Relaxed structures: P-6m2 TaN(11-20) on R-3 ZnGeO3(0001)

3 cells of TaN(11-20) on 2 of ZnGeO3(0001), with [1-100] along [1-210]; the film is strained by −0.5% and −2.2% in the plane and +0.8% along its normal. The learned potential PET-MAD placed the film on the substrate, for up to three pairs of terminations. DFT then relaxed up to 6 Å on each side of the interface, with the rest of the substrate held and the rest of the film rigid, and the same atoms of each slab alone.

The interface (16 Ge, 24 N, 48 O, 24 Ta and 16 Zn atoms), relaxed in r2SCAN+rVV10:
128
Lattice="4.9655 0 0 0 8.6005 0 0 0 43.2" pbc="T T F"
Zn 2.484 4.299 7.253
Zn 0.002 8.6 7.253
O 1.858 0.025 7.53
O 4.014 1.595 7.529
O 1.577 2.681 7.533
O 4.341 4.325 7.53
O 1.531 5.895 7.529
O 4.059 6.981 7.533
Ge 4.965 2.866 8.489
Ge 2.482 7.166 8.489
Ge 2.483 1.433 8.647
Ge 0 5.733 8.647
O 0.867 1.595 9.639
O 3.433 2.75 9.641
O 0.666 4.253 9.641
O 3.349 5.896 9.639
O 0.95 7.05 9.641
O 3.148 8.553 9.641
Zn 2.483 4.299 10.461
Zn 0.001 8.599 10.461
Zn 0 2.867 11.355
Zn 2.483 7.167 11.355
O 1.509 0.121 12.143
O 4.107 1.246 12.143
O 1.833 2.933 12.143
O 3.991 4.421 12.143
O 1.624 5.546 12.143
O 4.316 7.234 12.143
Ge 2.483 1.433 13.051
Ge 0 5.734 13.051
Ge 0 0 13.348
Ge 2.483 4.3 13.348
O 3.342 0.187 14.257
O 0.974 1.313 14.257
O 3.133 2.8 14.257
O 0.859 4.487 14.257
O 3.457 5.613 14.257
O 0.65 7.101 14.257
Zn 0 2.867 15.034
Zn 2.483 7.167 15.034
Zn 2.483 1.433 15.961
Zn 0 5.734 15.961
O 4.316 1.5 16.738
O 1.509 2.988 16.738
O 4.107 4.113 16.738
O 1.833 5.8 16.738
O 3.991 7.288 16.738
O 1.624 8.413 16.738
Ge 0 0 17.647
Ge 2.483 4.3 17.647
Ge 0 2.867 17.944
Ge 2.483 7.167 17.944
O 0.65 1.367 18.852
O 3.342 3.054 18.852
O 0.974 4.179 18.852
O 3.133 5.667 18.852
O 0.859 7.354 18.852
O 3.457 8.48 18.852
Zn 2.475 1.433 19.616
Zn 0.004 5.737 19.584
Zn 2.448 4.334 20.525
Zn 4.923 0.028 20.616
O 1.81 0.096 21.311
O 4.25 4.379 21.329
O 1.482 5.868 21.327
O 3.938 1.607 21.364
O 1.581 2.768 21.35
O 3.997 7.026 21.365
Ge 4.922 2.891 22.302
Ge 2.414 7.227 22.342
Ge 4.9 5.784 22.445
Ge 2.424 1.47 22.507
O 0.836 1.671 23.384
O 0.896 7.028 23.363
O 2.968 0.022 23.536
O 3.374 2.766 23.534
O 0.428 4.314 23.479
O 3.356 5.933 23.539
Zn 2.225 4.345 23.904
Zn 0.838 0.018 24.531
Ta 3.792 2.844 25.744
Ta 3.603 0.04 25.84
Ta 3.778 5.845 25.763
N 2.2 1.527 25.938
N 2.293 4.341 25.884
N 2.194 7.161 25.948
Ta 1.26 0.043 27.231
N 4.592 1.491 27.248
Ta 1.342 2.914 27.22
N 4.641 4.341 27.175
Ta 1.338 5.771 27.226
N 4.59 7.197 27.255
Ta 3.772 0.043 28.743
N 2.115 1.476 28.734
Ta 3.797 2.912 28.72
N 2.138 4.342 28.722
Ta 3.795 5.773 28.724
N 2.114 7.21 28.737
Ta 1.299 0.043 30.197
N 4.607 1.479 30.206
Ta 1.304 2.91 30.195
N 4.615 4.342 30.201
Ta 1.303 5.775 30.196
N 4.606 7.208 30.207
Ta 3.782 0.043 31.684
N 2.13 1.475 31.679
Ta 3.782 2.91 31.684
N 2.13 4.342 31.679
Ta 3.782 5.777 31.684
N 2.13 7.209 31.679
Ta 1.297 0.042 33.148
N 4.604 1.475 33.13
Ta 1.297 2.909 33.148
N 4.604 4.341 33.13
Ta 1.297 5.776 33.148
N 4.604 7.208 33.13
N 2.121 1.474 34.646
N 2.121 4.341 34.646
N 2.121 7.208 34.646
Ta 3.794 0.044 34.663
Ta 3.794 2.911 34.663
Ta 3.794 5.778 34.663
Ta 1.191 0.044 36.022
N 4.681 1.476 35.966
Ta 1.191 2.911 36.022
N 4.681 4.343 35.966
Ta 1.191 5.778 36.022
N 4.681 7.21 35.966

The strained slab of P-6m2 TaN(11-20) alone (24 N and 24 Ta atoms), relaxed in r2SCAN+rVV10:
48
Lattice="4.9655 0 0 0 8.6005 0 0 0 24" pbc="T T F"
Ta 3.653 0.044 6.9
Ta 3.653 2.911 6.9
Ta 3.653 5.777 6.9
N 2.198 1.477 6.967
N 2.198 4.344 6.967
N 2.198 7.211 6.967
Ta 1.275 0.044 8.281
N 4.585 1.477 8.283
Ta 1.275 2.911 8.281
N 4.585 4.344 8.283
Ta 1.275 5.777 8.281
N 4.585 7.211 8.283
Ta 3.749 0.044 9.781
N 2.078 1.477 9.787
Ta 3.749 2.911 9.781
N 2.078 4.344 9.787
Ta 3.749 5.777 9.781
N 2.078 7.211 9.787
Ta 1.26 0.044 11.253
N 4.568 1.477 11.261
Ta 1.26 2.911 11.253
N 4.568 4.344 11.261
Ta 1.26 5.777 11.253
N 4.568 7.211 11.261
Ta 3.741 0.044 12.741
N 2.09 1.476 12.736
Ta 3.741 2.911 12.741
N 2.09 4.343 12.736
Ta 3.741 5.778 12.741
N 2.09 7.21 12.736
Ta 1.256 0.043 14.205
N 4.564 1.476 14.187
Ta 1.256 2.91 14.205
N 4.564 4.343 14.187
Ta 1.256 5.777 14.205
N 4.564 7.209 14.187
Ta 3.754 0.045 15.719
N 2.081 1.476 15.703
Ta 3.754 2.912 15.719
N 2.081 4.342 15.703
Ta 3.754 5.779 15.719
N 2.081 7.209 15.703
N 4.64 1.477 17.023
N 4.64 4.344 17.023
N 4.64 7.211 17.023
Ta 1.15 0.045 17.078
Ta 1.15 2.912 17.078
Ta 1.15 5.779 17.078
